Relaxed structures: Ia-3 In2O3(100) on P-421m AgYTe2(001)

1 cell of In2O3(100) on 2 of AgYTe2(001), with [010] along [110]; the film is strained by −0.7% and −0.7% in the plane and +0.8% along its normal. The learned potential PET-MAD placed the film on the substrate, for up to three pairs of terminations. DFT then relaxed up to 6 Å on each side of the interface, with the rest of the substrate held and the rest of the film rigid, and the same atoms of each slab alone.

The strained slab of Ia-3 In2O3(100) alone (64 In and 96 O atoms), relaxed in r2SCAN+rVV10:
160
Lattice="7.1244 7.1244 0 -7.1244 7.1244 0 0 0 35.84" pbc="T T F"
O 2.139 3.767 6.621
O -1.605 10.859 6.62
In 0.637 3.418 7.837
In -3.295 10.875 7.842
In -0.103 11.208 7.836
In -3.295 3.751 8.331
O -1.225 4.165 8.54
O 1.759 10.462 8.541
O 0.282 1.672 8.908
O 3.898 5.728 8.879
O -3.364 8.897 8.879
O 0.252 12.954 8.908
O -3.463 5.489 9.399
O 3.996 9.138 9.398
O 1.89 3.84 9.489
O -1.355 10.786 9.489
In 5.595 5.65 10.155
In -5.061 8.975 10.154
In -1.212 2.122 10.258
In -5.378 5.378 10.259
In -1.582 5.454 10.309
In 2.422 5.599 10.335
In -1.887 9.027 10.336
In 2.116 9.172 10.308
O 0.389 5.521 11.185
O 0.145 9.104 11.186
O -4.996 7.15 11.28
O 5.531 7.476 11.28
O -1.786 7.178 11.533
O 2.32 7.447 11.532
O -1.82 3.795 11.592
O 2.354 10.83 11.593
O 0.449 2.196 11.722
O 3.996 5.213 11.696
O -3.462 9.411 11.696
O 0.086 12.429 11.722
In 0.267 7.312 12.436
In -6.857 7.313 12.488
In 0.05 3.961 12.793
In 4.08 7.068 12.811
In -3.545 7.557 12.811
In 0.484 10.664 12.794
In -3.296 3.75 13.154
In -3.295 10.874 13.184
O 1.788 3.579 13.931
O -3.127 5.792 13.932
O 3.658 8.831 13.931
O -1.254 11.048 13.931
O 0.167 5.857 14.015
O 5.935 7.219 14.015
O -5.4 7.408 14.016
O 0.366 8.766 14.016
O -1.444 3.588 14.375
O 3.664 5.597 14.376
O -3.131 9.027 14.377
O 1.978 11.037 14.377
In 1.806 5.291 15.362
In -1.513 5.531 15.362
In -4.833 5.771 15.363
In 5.368 8.855 15.363
In -5.076 9.094 15.363
In 2.048 9.093 15.363
In -1.271 9.333 15.362
In -1.514 12.656 15.363
O 0.102 2.034 16.349
O 2.118 7.15 16.349
O -1.583 7.475 16.349
O 0.432 12.589 16.348
O 2.372 3.655 16.711
O -3.195 5.205 16.71
O 3.73 9.419 16.709
O -1.838 10.97 16.709
O 0.098 5.269 16.794
O 5.35 7.142 16.794
O -4.816 7.485 16.794
O 0.435 9.356 16.793
In -6.857 7.311 17.579
In 0.268 7.312 17.58
In 0.504 3.509 17.92
In -3.057 7.071 17.92
In 3.592 7.552 17.92
In 0.031 11.116 17.918
In -3.295 3.75 18.261
In -3.294 10.873 18.26
O -1.254 3.923 19.046
O 3.997 5.792 19.047
O -3.466 8.831 19.046
O 1.788 10.704 19.046
O 0.366 1.642 19.131
O -1.189 7.219 19.13
O 1.724 7.408 19.131
O 0.167 12.981 19.13
O 1.978 3.913 19.491
O -3.46 5.597 19.491
O 3.994 9.027 19.492
O -1.444 10.713 19.49
In -1.271 2.208 20.477
In -1.514 5.532 20.477
In 2.292 5.771 20.478
In -1.757 8.855 20.477
In -5.076 9.093 20.478
In 2.048 9.094 20.478
In 1.806 12.415 20.477
In -1.513 12.656 20.477
O 0.432 5.465 21.463
O -5.007 7.15 21.464
O 5.541 7.475 21.464
O 0.102 9.159 21.464
O -1.838 3.846 21.824
O 3.93 5.205 21.825
O -3.394 9.419 21.824
O 2.372 10.78 21.826
O 0.435 2.231 21.908
O -1.775 7.142 21.909
O 2.309 7.485 21.909
O 0.098 12.394 21.908
In -6.857 7.312 22.681
In 0.267 7.312 22.652
In 0.018 3.997 23.022
In 4.049 7.104 23.04
In -3.514 7.521 23.041
In 0.514 10.627 23.023
In -3.295 3.751 23.346
In -3.295 10.875 23.397
O -3.113 5.757 24.126
O 0.095 5.848 24.141
O 0.435 8.776 24.142
O 3.647 8.869 24.125
O 1.783 3.622 24.31
O 5.922 7.278 24.262
O -5.388 7.351 24.264
O -1.249 11.008 24.31
O -1.432 3.592 24.56
O 1.963 11.036 24.559
O 3.704 5.556 24.652
O -3.168 9.072 24.653
In 1.677 5.468 25.499
In -5.136 9.026 25.53
In -1.144 9.16 25.502
In -1.452 12.726 25.53
In -1.815 1.824 25.581
In -4.775 5.678 25.581
In -1.495 5.411 25.686
In 2.029 9.214 25.683
O 2.168 7.229 26.379
O -1.637 7.399 26.377
O 0.102 1.971 26.46
O 0.434 12.665 26.459
O -3.284 5.238 26.936
O 3.816 9.393 26.932
O 0.203 5.325 26.96
O 0.331 9.308 26.959
O 5.322 6.907 27.301
O -4.787 7.728 27.304
In -6.856 7.318 27.46
In -2.919 6.976 28.014
In 0.267 7.316 27.972
In 3.452 7.656 28.012
O -1.413 7.316 29.229
O 1.948 7.308 29.227

The interface (20 Ag, 64 In, 96 O, 40 Te and 20 Y atoms), relaxed in r2SCAN+rVV10:
240
Lattice="7.1244 7.1244 0 -7.1244 7.1244 0 0 0 57.6" pbc="T T F"
Te -2.014 5.587 6.535
Te 5.11 5.587 6.535
Te -5.106 8.677 6.536
Te 2.019 8.677 6.536
Y -0.002 3.567 7.394
Y -0.002 10.691 7.394
Ag 0.001 0.004 7.896
Ag -3.565 3.57 7.889
Ag 3.559 3.57 7.889
Ag 0.001 7.128 7.896
Y -3.561 7.126 8.7
Y 3.564 7.126 8.7
Te -1.515 2.054 9.364
Te 1.514 5.077 9.365
Te -1.515 9.178 9.364
Te 1.514 12.202 9.365
Te -2.12 5.682 11.231
Te 5.004 5.682 11.231
Te -5.004 8.566 11.231
Te 2.12 8.566 11.231
Y 0 3.562 11.618
Y 0 10.687 11.618
Ag 0 0 12.555
Ag -3.562 3.562 12.555
Ag 3.562 3.562 12.555
Ag 0 7.124 12.555
Y -3.562 7.124 13.493
Y 3.562 7.124 13.493
Te -1.442 2.12 13.879
Te 1.442 5.004 13.879
Te -1.442 9.245 13.879
Te 1.442 12.129 13.879
Te -2.12 5.682 15.865
Te 5.004 5.682 15.865
Te -5.004 8.566 15.865
Te 2.12 8.566 15.865
Y 0 3.562 16.252
Y 0 10.687 16.252
Ag 0 0 17.189
Ag -3.562 3.562 17.189
Ag 3.562 3.562 17.189
Ag 0 7.124 17.189
Y -3.562 7.124 18.127
Y 3.562 7.124 18.127
Te -1.442 2.12 18.513
Te 1.442 5.004 18.513
Te -1.442 9.245 18.513
Te 1.442 12.129 18.513
Te -2.12 5.682 20.499
Te 5.004 5.682 20.499
Te -5.004 8.566 20.499
Te 2.12 8.566 20.499
Y 0 3.562 20.886
Y 0 10.687 20.886
Ag 0 0 21.823
Ag -3.562 3.562 21.823
Ag 3.562 3.562 21.823
Ag 0 7.124 21.823
Y -3.562 7.124 22.76
Y 3.562 7.124 22.76
Te -1.431 2.099 23.122
Te 1.441 5.036 23.138
Te -1.434 9.227 23.121
Te 1.438 12.109 23.159
Te 5.198 5.715 25.024
Te -2.188 5.586 25.066
Te -4.897 8.723 25.097
Te 2.245 8.575 25.203
Y -0.044 3.562 25.452
Y -0.001 10.515 25.48
Ag -0.079 7.115 26.013
Ag -3.412 10.768 26.151
Ag 0.129 0.446 26.461
Ag -3.38 3.499 26.52
Y 4.121 7.195 27.337
Te 1.387 12.303 27.487
Te 1.598 5.253 27.613
Te -1.567 8.854 27.71
Te -1.29 2.387 28.053
O 5.157 5.899 28.593
Y -3.595 5.843 29.562
In 0.342 8.864 29.684
In 3.872 4.849 29.767
In -0.081 12.675 29.884
In 0.217 5.266 30.019
O -1.89 5.088 30.571
O 2.164 8.932 30.711
O -0.113 10.602 30.724
O 0.191 0.339 30.779
O 2.253 5.651 30.807
O -3.469 7.499 30.786
O -5.132 5.291 30.995
O -0.06 7.191 31.015
O -3.369 10.343 30.954
O 0.306 3.654 31.313
O 5.358 5.53 31.279
In -5.211 7.308 32.036
In -1.897 7.032 32.111
In 1.955 7.283 32.105
In 1.697 10.599 32.061
In -1.54 3.749 32.223
In 2.173 3.888 32.236
In 5.819 7.33 32.243
In -1.663 10.741 32.216
O -3.53 3.744 33.07
O 3.906 7.208 33.118
O 1.869 2.028 33.17
O -1.513 8.809 33.158
O -1.354 2.037 33.46
O -1.302 5.438 33.486
O 1.626 5.618 33.509
O -6.806 6.895 33.544
O -3.607 6.964 33.535
O 1.697 8.874 33.539
O 0.09 11.114 33.486
O 3.878 3.902 33.682
In 3.716 9.03 34.34
In -3.4 8.972 34.373
In 0.414 1.647 34.703
In -3.173 5.241 34.69
In 3.486 5.708 34.704
In -0.051 9.262 34.701
In 0.173 5.479 35.045
In 0.173 12.564 35.051
O -0.003 3.418 35.819
O 5.252 5.29 35.819
O -4.915 5.634 35.819
O 0.336 7.503 35.82
O -3.295 3.353 35.903
O 3.631 7.568 35.903
O -4.85 8.93 35.903
O -1.937 9.119 35.904
O 0.003 0.184 36.263
O 2.019 5.3 36.263
O -1.683 5.624 36.264
O 0.333 10.738 36.264
In 5.269 7.002 37.25
In 1.95 7.242 37.249
In 2.192 11.044 37.25
In 1.707 3.441 37.25
In -1.613 3.68 37.25
In -5.175 7.243 37.25
In -1.369 7.482 37.251
In -1.613 10.805 37.25
O -1.543 1.737 38.236
O 3.565 3.746 38.237
O -3.229 7.176 38.236
O 1.88 9.186 38.236
O 0.069 4.006 38.597
O -5.499 5.557 38.596
O 0.268 6.916 38.598
O -1.289 12.491 38.599
O 1.689 1.729 38.682
O -3.226 3.942 38.68
O 3.561 6.98 38.681
O -1.352 9.196 38.682
In -3.393 9.022 39.466
In 3.731 9.023 39.468
In -0.069 2.139 39.808
In 3.968 5.22 39.807
In -3.63 5.703 39.806
In 0.406 8.782 39.808
In 0.169 5.461 40.148
In 0.17 12.584 40.147
O 0.336 0.379 40.934
O -1.873 5.29 40.934
O 2.209 5.634 40.933
O -0.003 10.542 40.934
O -1.937 1.995 41.019
O -3.494 7.568 41.018
O 2.274 8.93 41.018
O -3.295 10.477 41.018
O 0.333 3.614 41.379
O -5.105 5.3 41.378
O 5.441 5.624 41.379
O 0.003 7.308 41.378
In -1.613 3.681 42.365
In 2.192 3.919 42.365
In -1.855 7.002 42.365
In -5.174 7.243 42.364
In 1.949 7.243 42.365
In 5.755 7.482 42.365
In 1.707 10.566 42.365
In -1.613 10.804 42.365
O 1.88 2.062 43.351
O -3.559 3.746 43.351
O 3.895 7.176 43.35
O -1.543 8.861 43.351
O -1.289 5.366 43.713
O 1.625 5.557 43.711
O -6.856 6.916 43.712
O 0.069 11.13 43.711
O -1.352 2.071 43.797
O 3.898 3.942 43.795
O -3.563 6.98 43.796
O 1.689 8.853 43.797
In -3.408 8.997 44.584
In 3.726 9.047 44.573
In 0.401 1.663 44.908
In -3.13 5.229 44.941
In 3.482 5.725 44.889
In -0.077 9.208 44.891
In 0.18 5.574 45.247
In 0.19 12.556 45.238
O 0.047 3.492 45.919
O -4.927 5.568 46.041
O 0.43 7.555 46.069
O 3.577 7.583 46.058
O -1.954 9.005 46.119
O -1.856 12.39 46.125
O -3.239 3.384 46.183
O -4.88 8.873 46.234
O 2.054 5.368 46.418
O 0.005 0.122 46.469
O -1.672 5.673 46.511
O 0.281 10.681 46.487
In 1.733 3.565 47.331
In 5.189 7.076 47.301
In -1.683 10.693 47.379
In 2.138 10.836 47.411
In -1.459 3.756 47.462
In -5.255 7.151 47.493
In -1.141 7.499 47.602
In 2.01 7.152 47.721
O -1.427 1.751 48.2
O 3.543 3.746 48.319
O -3.172 7.183 48.447
O 2.28 9.15 48.574
O 1.67 12.494 48.742
O 0.288 3.813 48.772
O 0.298 6.653 48.751
O 3.824 6.805 48.84
O -1.396 9.288 48.946
O -2.667 3.864 49.299
In -3.4 9.117 49.338
O -5.35 8.394 49.444
In -3.611 5.547 49.564
In 4.026 8.777 49.655
In -0.097 2.133 49.877
O -1.621 1.665 51.085

The strained slab of Ia-3 In2O3(100) alone (64 In and 96 O atoms), relaxed in r2SCAN+rVV10:
160
Lattice="7.1244 7.1244 0 -7.1244 7.1244 0 0 0 35.84" pbc="T T F"
O 5.538 5.718 6.653
In 4.01 5.257 7.858
In 0.411 8.923 8.12
In -0.112 12.813 8.082
O 2.136 6.099 8.308
In 0.173 5.39 8.37
O -0.52 10.606 8.448
O -1.832 5.199 8.78
O 0.09 0.542 8.889
O -3.503 10.698 8.944
O -3.514 7.858 8.998
O 2.227 9.114 8.997
O 1.635 12.455 9.159
O -0.05 7.313 9.276
O 0.362 3.657 9.419
O 5.357 5.602 9.531
In -5.214 7.338 9.993
In -2.083 6.984 10.116
In 2.021 7.334 10.24
In -1.76 10.707 10.249
In -1.534 3.795 10.338
In 1.76 10.767 10.317
In 2.179 3.795 10.382
In 5.847 7.411 10.423
O -3.5 3.794 11.238
O 3.903 7.237 11.249
O -1.543 8.802 11.226
O 1.851 1.998 11.31
O 1.666 5.616 11.505
O 0.018 11.095 11.545
O -1.359 2.099 11.604
O -1.267 5.467 11.615
O -6.8 6.903 11.671
O -3.649 6.925 11.681
O 1.711 8.911 11.701
O 3.865 3.868 11.803
In -3.397 8.907 12.471
In 3.722 9.05 12.482
In 0.427 1.634 12.83
In -3.139 5.268 12.831
In 3.508 5.692 12.808
In -0.092 9.25 12.781
In 0.191 5.482 13.134
In 0.182 12.556 13.144
O 0.005 3.413 13.932
O 5.26 5.285 13.932
O -4.907 5.629 13.931
O 0.344 7.498 13.933
O -3.287 3.348 14.016
O 3.639 7.563 14.016
O -4.842 8.925 14.016
O -1.929 9.114 14.017
O 0.011 0.179 14.376
O 2.028 5.294 14.376
O -1.675 5.619 14.377
O 0.341 10.733 14.377
In 1.715 3.436 15.363
In -1.605 3.675 15.363
In 5.277 6.997 15.363
In -5.167 7.238 15.363
In 1.958 7.237 15.362
In -1.361 7.477 15.363
In -1.605 10.8 15.363
In 2.2 11.039 15.363
O -1.535 1.732 16.349
O 3.573 3.74 16.349
O -3.221 7.171 16.349
O 1.889 9.181 16.349
O 0.077 4.001 16.709
O -5.491 5.552 16.709
O 0.277 6.911 16.711
O -1.281 12.486 16.712
O 1.697 1.723 16.795
O -3.218 3.937 16.793
O 3.569 6.975 16.794
O -1.344 9.191 16.795
In -3.385 9.017 17.579
In 3.74 9.018 17.58
In -0.061 2.134 17.92
In 3.976 5.215 17.92
In -3.622 5.698 17.919
In 0.414 8.777 17.921
In 0.177 5.456 18.261
In 0.178 12.579 18.26
O 0.344 0.373 19.047
O -1.865 5.285 19.046
O 2.218 5.629 19.046
O 0.005 10.537 19.046
O -1.929 1.989 19.131
O -3.485 7.563 19.13
O 2.282 8.925 19.13
O -3.287 10.472 19.131
O 0.341 3.609 19.492
O -5.097 5.294 19.491
O 5.449 5.619 19.492
O 0.011 7.303 19.491
In -1.605 3.676 20.478
In 2.2 3.914 20.477
In -1.847 6.997 20.477
In -5.166 7.237 20.477
In 1.957 7.238 20.478
In 5.763 7.477 20.478
In 1.715 10.561 20.478
In -1.605 10.799 20.478
O 1.888 2.057 21.464
O -3.551 3.741 21.464
O 3.903 7.171 21.463
O -1.535 8.856 21.464
O -1.281 5.361 21.826
O 1.634 5.552 21.824
O -6.848 6.911 21.825
O 0.077 11.125 21.824
O -1.344 2.066 21.909
O 3.906 3.937 21.908
O -3.555 6.975 21.909
O 1.697 8.848 21.909
In -3.4 8.992 22.697
In 3.734 9.042 22.686
In 0.409 1.658 23.021
In 3.49 5.72 23.002
In -0.069 9.203 23.004
In -3.122 5.224 23.053
In 0.188 5.569 23.36
In 0.198 12.55 23.351
O 0.055 3.487 24.031
O -4.918 5.563 24.154
O 0.438 7.55 24.182
O 3.586 7.578 24.17
O -1.946 9 24.232
O -1.848 12.385 24.238
O -3.231 3.379 24.296
O -4.872 8.868 24.346
O 2.062 5.363 24.531
O 0.013 0.117 24.581
O -1.664 5.668 24.624
O 0.289 10.676 24.599
In 1.741 3.56 25.444
In 5.197 7.071 25.413
In -1.675 10.688 25.492
In 2.146 10.831 25.523
In -1.451 3.751 25.575
In -5.247 7.145 25.606
In -1.133 7.494 25.715
In 2.018 7.147 25.834
O -1.418 1.746 26.312
O 3.551 3.741 26.431
O -3.164 7.178 26.559
O 2.289 9.145 26.687
O 0.297 3.808 26.884
O 0.306 6.648 26.864
O 1.678 12.489 26.855
O 3.832 6.8 26.952
O -1.388 9.283 27.058
O -2.659 3.858 27.412
In -3.392 9.112 27.451
O -5.342 8.389 27.557
In -3.602 5.542 27.677
In 4.034 8.772 27.768
In -0.089 2.128 27.99
O -1.613 1.66 29.198
